Relaxed structures: In(101) on YVO4(100) (zircon structure)

The metal film is strained to fit the substrate, and the learned potential PET-MAD placed it. DFT then relaxed the substrate's upper half and the film's two nearest planes, with the rest of the film rigid.

The strained film alone (56 In atoms), relaxed in r2SCAN+rVV10:
56
Lattice="6.2718 0 0 0 21.3139 0 0 0 31.2957" pbc="T T F"
In 4.347 1.228 17.718
In 1.205 1.302 17.727
In 3.324 4.304 17.734
In 4.661 7.331 17.686
In 1.542 7.366 17.732
In 0.212 10.332 17.709
In 3.365 10.347 17.706
In 1.387 13.315 17.678
In 4.523 13.367 17.669
In 0.69 16.48 17.728
In 3.826 16.555 17.718
In 5.838 19.564 17.748
In 0.193 4.383 17.774
In 2.694 19.618 17.757
In 2.075 11.719 20.342
In 5.202 11.74 20.34
In 2.937 2.569 20.362
In 6.051 2.589 20.352
In 1.858 5.632 20.359
In 4.971 5.671 20.38
In 0.211 8.678 20.364
In 3.362 8.687 20.371
In 0.841 14.784 20.396
In 3.976 14.815 20.394
In 2.462 17.803 20.357
In 5.602 17.789 20.357
In 1.287 20.874 20.381
In 4.432 20.857 20.395
In 2.846 0.79 22.885
In 5.982 0.79 22.885
In 1.503 3.835 22.885
In 4.638 3.835 22.885
In 0.159 6.879 22.885
In 3.294 6.879 22.885
In 1.95 9.924 22.885
In 5.086 9.924 22.885
In 0.607 12.969 22.885
In 3.742 12.969 22.885
In 2.398 16.014 22.885
In 5.534 16.014 22.885
In 1.055 19.059 22.885
In 4.19 19.059 22.885
In 1.368 2.002 25.584
In 4.504 2.002 25.584
In 0.024 5.047 25.584
In 3.16 5.047 25.584
In 1.816 8.092 25.584
In 4.952 8.092 25.584
In 0.472 11.136 25.584
In 3.608 11.136 25.584
In 2.264 14.181 25.584
In 5.4 14.181 25.584
In 0.92 17.226 25.584
In 4.056 17.226 25.584
In 2.712 20.271 25.584
In 5.848 20.271 25.584

The substrate's slab alone (72 O, 18 V and 18 Y atoms), relaxed in r2SCAN+rVV10:
108
Lattice="6.2718 0 0 0 21.3139 0 0 0 31.2957" pbc="T T F"
O 4.305 0.005 5.5
O 3.535 3.553 5.5
O 4.305 7.109 5.5
O 3.535 10.658 5.5
O 4.305 14.214 5.5
O 3.535 17.762 5.5
O 2.007 1.301 6.636
O 5.835 2.253 6.631
O 5.833 4.854 6.63
O 2.008 5.805 6.63
O 2.007 8.405 6.636
O 5.835 9.358 6.631
O 5.833 11.959 6.63
O 2.008 12.909 6.63
O 2.007 15.51 6.636
O 5.835 16.463 6.631
O 5.833 19.064 6.63
O 2.008 20.014 6.63
V 3.151 0.001 6.69
V 4.69 3.554 6.689
V 3.151 7.105 6.69
V 4.69 10.659 6.689
V 3.151 14.21 6.69
V 4.69 17.763 6.689
Y 6.233 0.001 6.82
Y 1.607 3.552 6.821
Y 6.233 7.105 6.82
Y 1.607 10.657 6.821
Y 6.233 14.21 6.82
Y 1.607 17.761 6.821
O 3.634 3.553 8.068
O 4.208 7.101 8.069
O 3.634 10.658 8.068
O 4.208 14.206 8.069
O 3.634 17.763 8.068
O 4.208 21.311 8.069
O 0.472 -0.001 9.008
O 1.096 3.552 9.008
O 0.472 7.104 9.008
O 1.096 10.657 9.008
O 0.472 14.209 9.008
O 1.096 17.762 9.008
V 1.568 0 10.317
Y 4.704 0 10.317
O 2.658 1.311 10.317
O 5.182 2.241 10.317
V 0 3.552 10.317
Y 3.136 3.552 10.317
O 5.182 4.863 10.317
O 2.658 5.794 10.317
V 1.568 7.105 10.317
Y 4.704 7.105 10.317
O 2.658 8.416 10.317
O 5.182 9.346 10.317
V 0 10.657 10.317
Y 3.136 10.657 10.317
O 5.182 11.968 10.317
O 2.658 12.898 10.317
V 1.568 14.209 10.317
Y 4.704 14.209 10.317
O 2.658 15.52 10.317
O 5.182 16.451 10.317
V 0 17.762 10.317
Y 3.136 17.762 10.317
O 5.182 19.073 10.317
O 2.658 20.003 10.317
O 0.469 0 11.624
O 1.098 3.552 11.625
O 0.469 7.105 11.624
O 1.098 10.656 11.625
O 0.469 14.209 11.624
O 1.098 17.761 11.625
O 3.635 3.554 12.564
O 4.204 7.101 12.563
O 3.635 10.658 12.564
O 4.204 14.205 12.563
O 3.635 17.763 12.564
O 4.204 21.31 12.563
Y 6.231 -0.001 13.813
Y 1.605 3.552 13.813
Y 6.231 7.104 13.813
Y 1.605 10.656 13.813
Y 6.231 14.208 13.813
Y 1.605 17.761 13.813
V 3.149 -0.001 13.942
V 4.688 3.553 13.945
V 3.149 7.104 13.942
V 4.688 10.657 13.945
V 3.149 14.209 13.942
V 4.688 17.762 13.945
O 2.005 1.3 13.994
O 5.831 2.252 14.004
O 5.83 4.854 14.004
O 2.005 5.805 14
O 2.005 8.405 13.994
O 5.831 9.357 14.004
O 5.83 11.958 14.004
O 2.005 12.91 14
O 2.005 15.51 13.994
O 5.831 16.462 14.004
O 5.83 19.063 14.004
O 2.005 20.015 14
O 4.303 0.002 15.132
O 3.529 3.551 15.131
O 4.303 7.107 15.132
O 3.529 10.655 15.131
O 4.303 14.211 15.132
O 3.529 17.76 15.131

The strained film alone (56 In atoms), relaxed in r2SCAN+rVV10:
56
Lattice="6.2718 0 0 0 21.3139 0 0 0 31.2957" pbc="T T F"
In 1.297 1.044 17.678
In 4.433 1.043 17.678
In 3.089 4.088 17.678
In 6.225 4.088 17.678
In 1.745 7.133 17.678
In 4.881 7.133 17.678
In 0.401 10.178 17.678
In 3.537 10.178 17.678
In 2.193 13.223 17.678
In 5.329 13.223 17.678
In 0.849 16.268 17.678
In 3.985 16.268 17.678
In 2.641 19.313 17.678
In 5.777 19.313 17.678
In 2.967 2.285 20.291
In 6.103 2.285 20.291
In 1.623 5.33 20.291
In 4.759 5.33 20.291
In 0.279 8.375 20.291
In 3.415 8.375 20.291
In 2.071 11.42 20.291
In 5.207 11.42 20.291
In 0.727 14.465 20.291
In 3.863 14.465 20.291
In 2.519 17.509 20.291
In 5.655 17.509 20.291
In 1.175 20.554 20.291
In 4.311 20.554 20.291
In 2.819 0.466 22.788
In 5.955 0.466 22.788
In 1.475 3.511 22.788
In 4.611 3.511 22.788
In 0.131 6.556 22.788
In 3.267 6.556 22.788
In 1.923 9.601 22.788
In 5.059 9.601 22.788
In 0.579 12.646 22.788
In 3.715 12.646 22.788
In 2.371 15.691 22.788
In 5.507 15.691 22.788
In 1.027 18.735 22.788
In 4.163 18.735 22.788
In 1.34 1.678 25.487
In 4.476 1.678 25.487
In 3.132 4.723 25.487
In 6.268 4.723 25.487
In 1.788 7.768 25.487
In 4.924 7.768 25.487
In 0.445 10.813 25.487
In 3.58 10.813 25.487
In 2.236 13.858 25.487
In 5.372 13.858 25.487
In 0.893 16.903 25.487
In 4.028 16.903 25.487
In 2.684 19.948 25.487
In 5.82 19.948 25.487
